Relaxed crystal structures

Ti4Mn3Pt (Pmmm), relaxed in r2SCAN:
{"group": "Pmmm", "cell": {"a": 3.048, "b": 4.33, "c": 8.391}, "sites": [["Ti", "1a", 0, 0, 0], ["Ti", "1c", 0, 0, 0.5], ["Ti", "2r", 0, 0.5, 0.2347], ["Mn", "1f", 0.5, 0.5, 0], ["Mn", "2s", 0.5, 0, 0.2507], ["Pt", "1h", 0.5, 0.5, 0.5]]}
